Relaxed surfaces of NiMnFe2 (P4/mmm)

Miller indices refer to the conventional cell with roughly a = 3.6 Å, c = 3.6 Å. A slab's termination, or an adsorbate's site, needn't be the most stable one. Unless it was free, the lattice is the bulk crystal's, which may come from another functional.

A (001) slab (6 Fe, 3 Mn and 3 Ni atoms, net moment 30.8 μB), relaxed in r2SCAN with the first 4 atoms held:
12
Lattice="3.5457 0 0 0 3.5457 0 0 0 24.0482" pbc="T T F"
Ni 0 0 11.047
Mn 1.773 1.773 11.047
Fe 1.773 0 13.001
Fe 0 1.773 13.001
Mn 1.773 1.773 6.981
Ni 0 0 7.382
Fe 1.773 0 9.088
Fe 0 1.773 9.088
Ni 0 0 14.932
Mn 1.773 1.773 14.96
Fe 1.773 0 16.869
Fe 0 1.773 16.869
